Relaxed structures: F-43m ZnSe(110) on C2/m PaOBr3(001)

3 cells of ZnSe(110) on 2 of PaOBr3(001), with [1-10] along [010]; the film is strained by +1.9% and +0.2% in the plane and −0.8% along its normal. The learned potential PET-MAD placed the film on the substrate, for up to three pairs of terminations. DFT then relaxed up to 6 Å on each side of the interface, with the rest of the substrate held and the rest of the film rigid, and the same atoms of each slab alone.

The interface (36 Br, 12 O, 12 Pa, 30 Se and 30 Zn atoms), relaxed in r2SCAN+rVV10:
120
Lattice="3.9988 0 0 0 17.25 0 0 0 60.48" pbc="T T F"
Br 1.998 1.899 7.895
Br 3.998 10.524 7.895
Br 2.002 7.728 9.901
Br 0.003 16.353 9.901
Pa 3.992 1.769 10.097
Pa 1.992 10.394 10.097
Br 0.008 4.439 10.208
Br 2.007 13.064 10.208
O 1.995 1.734 10.971
O 3.994 10.359 10.971
O 3.995 1.593 12.509
O 1.996 10.218 12.509
Br 0 7.499 13.312
Br 1.999 16.124 13.312
Pa 1.999 1.537 13.401
Pa 0 10.162 13.401
Br 1.999 4.182 13.68
Br 0 12.807 13.68
Br 0 1.405 15.549
Br 1.999 10.03 15.549
Br 1.999 6.458 16.584
Br 0 15.083 16.584
Br 0 3.682 18.453
Br 1.999 12.307 18.453
Pa 0 6.327 18.732
Pa 1.999 14.952 18.732
Br 1.999 0.365 18.821
Br 0 8.99 18.821
O 1.999 6.292 19.609
O 0 14.916 19.609
O 0 6.075 21.032
O 1.999 14.7 21.032
Br 1.999 3.377 21.82
Br 0 12.002 21.82
Pa 1.999 6.04 21.909
Pa 0 14.665 21.909
Br 0 0.06 22.188
Br 1.999 8.685 22.188
Br 0 5.908 24.057
Br 1.999 14.533 24.057
Br 0 2.336 25.092
Br 1.999 10.961 25.092
Br 0 8.185 26.961
Br 1.999 16.81 26.961
Pa 1.999 2.204 27.241
Pa 0 10.829 27.241
Br 1.999 4.867 27.329
Br 0 13.492 27.329
O 3.98 2.104 28.107
O 2.017 10.816 28.115
O 1.968 1.933 29.559
O 0.028 10.774 29.572
Br 3.949 16.357 29.932
Pa 3.957 1.709 30.403
Pa 2.035 10.864 30.432
Br 2.044 13.508 30.48
Br 2.025 8.22 30.723
Br 3.993 4.315 30.992
Br 1.843 0.97 32.449
Br 0.138 11.239 32.586
Se 3.149 14.566 34.444
Se 3.276 3.179 34.607
Se 3.007 8.623 34.593
Zn 1.007 9.832 35.099
Zn 1.151 15.707 35.065
Zn 1.276 4.282 35.227
Zn 3.183 1.718 36.548
Zn 3.124 13.209 36.481
Se 1.177 0.281 36.626
Se 1.115 11.751 36.576
Zn 3.094 7.455 36.684
Se 1.111 6.053 36.789
Se 3.124 3.103 38.612
Se 3.136 8.928 38.645
Zn 1.136 10.357 38.613
Se 3.137 14.608 38.563
Zn 1.141 16.056 38.626
Zn 1.121 4.52 38.688
Se 1.132 0.271 40.599
Zn 3.132 1.697 40.599
Se 1.132 6.021 40.599
Zn 3.132 7.447 40.599
Se 1.132 11.771 40.599
Zn 3.132 13.197 40.599
Se 3.132 3.146 42.579
Zn 1.133 4.572 42.579
Se 3.132 8.896 42.579
Zn 1.133 10.322 42.579
Se 3.132 14.646 42.579
Zn 1.133 16.072 42.579
Se 1.132 0.271 44.559
Zn 3.132 1.697 44.559
Se 1.132 6.021 44.559
Zn 3.132 7.447 44.559
Se 1.132 11.771 44.559
Zn 3.132 13.197 44.559
Se 3.132 3.146 46.54
Zn 1.133 4.572 46.54
Se 3.132 8.896 46.54
Zn 1.133 10.322 46.54
Se 3.132 14.646 46.54
Zn 1.133 16.072 46.54
Se 1.133 0.253 48.533
Zn 3.134 1.69 48.493
Se 1.133 6.003 48.533
Zn 3.134 7.44 48.493
Se 1.133 11.753 48.533
Zn 3.134 13.19 48.493
Se 3.132 3.147 50.481
Se 3.132 8.896 50.481
Se 3.132 14.646 50.481
Zn 1.135 4.581 50.568
Zn 1.135 10.331 50.568
Zn 1.135 16.081 50.568
Zn 3.129 1.284 51.986
Zn 3.129 7.034 51.986
Zn 3.129 12.784 51.986
Se 1.131 0.153 52.611
Se 1.131 5.903 52.611
Se 1.131 11.653 52.611

The slab of C2/m PaOBr3(001) alone (36 Br, 12 O and 12 Pa atoms), relaxed in r2SCAN+rVV10:
60
Lattice="3.9988 0 0 0 17.25 0 0 0 38.4" pbc="T T F"
Br 1.998 1.899 6.776
Br 3.998 10.524 6.776
Br 2.002 7.728 8.782
Br 0.003 16.353 8.782
Pa 3.992 1.769 8.978
Pa 1.992 10.394 8.978
Br 0.008 4.439 9.089
Br 2.007 13.064 9.089
O 1.995 1.734 9.851
O 3.994 10.359 9.851
O 3.995 1.593 11.39
O 1.996 10.218 11.39
Br 0 7.499 12.192
Br 1.999 16.124 12.192
Pa 1.999 1.537 12.281
Pa 0 10.162 12.281
Br 1.999 4.182 12.56
Br 0 12.807 12.56
Br 0 1.405 14.43
Br 1.999 10.03 14.43
Br 1.999 6.458 15.464
Br 0 15.083 15.464
Br 0 3.682 17.334
Br 1.999 12.307 17.334
Pa 0 6.327 17.613
Pa 1.999 14.952 17.613
Br 1.999 0.365 17.702
Br 0 8.99 17.702
O 1.999 6.292 18.49
O 0 14.916 18.49
O 0 6.075 19.912
O 1.999 14.7 19.912
Br 1.999 3.377 20.7
Br 0 12.002 20.7
Pa 1.999 6.04 20.789
Pa 0 14.665 20.789
Br 0 0.06 21.069
Br 1.999 8.685 21.069
Br 0 5.908 22.938
Br 1.999 14.533 22.938
Br 0 2.336 23.972
Br 1.999 10.961 23.972
Br 0 8.185 25.842
Br 1.999 16.81 25.842
Pa 1.999 2.204 26.121
Pa 0 10.829 26.121
Br 1.999 4.867 26.21
Br 0 13.492 26.21
O 0 2.149 26.993
O 1.999 10.774 26.993
O 1.998 2.047 28.44
O 0.001 10.672 28.44
Br 2.001 7.954 29.208
Br 3.998 16.578 29.206
Pa 3.998 1.984 29.307
Pa 2 10.61 29.308
Br 3.998 4.629 29.582
Br 2.001 13.255 29.581
Br 1.998 1.832 31.471
Br 0.001 10.46 31.471

The strained slab of F-43m ZnSe(110) alone (30 Se and 30 Zn atoms), relaxed in r2SCAN+rVV10:
60
Lattice="3.9988 0 0 0 17.25 0 0 0 32" pbc="T T F"
Se 3.127 3.047 6.957
Se 3.127 8.798 6.957
Se 3.127 14.548 6.957
Zn 1.126 4.178 7.584
Zn 1.126 9.928 7.583
Zn 1.127 15.679 7.584
Zn 3.131 1.725 9.001
Zn 3.131 7.475 9.001
Zn 3.131 13.226 9
Se 1.129 0.291 9.09
Se 1.13 6.04 9.09
Se 1.13 11.791 9.089
Se 3.129 3.146 11.038
Se 3.129 8.897 11.038
Se 3.129 14.646 11.037
Zn 1.131 4.583 11.077
Zn 1.131 10.333 11.077
Zn 1.131 16.083 11.077
Se 1.129 0.292 13.03
Zn 3.129 1.718 13.031
Se 1.129 6.042 13.03
Zn 3.129 7.468 13.031
Se 1.129 11.792 13.03
Zn 3.129 13.218 13.031
Se 3.128 3.167 15.011
Zn 1.129 4.593 15.011
Se 3.128 8.917 15.011
Zn 1.129 10.343 15.011
Se 3.128 14.667 15.011
Zn 1.129 16.093 15.011
Se 1.129 0.292 16.991
Zn 3.129 1.718 16.991
Se 1.129 6.042 16.991
Zn 3.129 7.468 16.991
Se 1.129 11.792 16.991
Zn 3.129 13.218 16.991
Se 3.128 3.167 18.972
Zn 1.129 4.593 18.972
Se 3.128 8.917 18.972
Zn 1.129 10.343 18.972
Se 3.128 14.667 18.972
Zn 1.129 16.093 18.972
Zn 3.131 1.711 20.925
Zn 3.131 7.461 20.925
Zn 3.131 13.211 20.925
Se 1.13 0.274 20.965
Se 1.13 6.024 20.965
Se 1.13 11.774 20.965
Se 3.129 3.168 22.913
Se 3.129 8.918 22.913
Se 3.129 14.668 22.913
Zn 1.132 4.602 23
Zn 1.132 10.352 23
Zn 1.132 16.102 23
Zn 3.126 1.306 24.418
Zn 3.126 7.056 24.418
Zn 3.126 12.806 24.418
Se 1.128 0.174 25.043
Se 1.128 5.924 25.043
Se 1.128 11.674 25.043
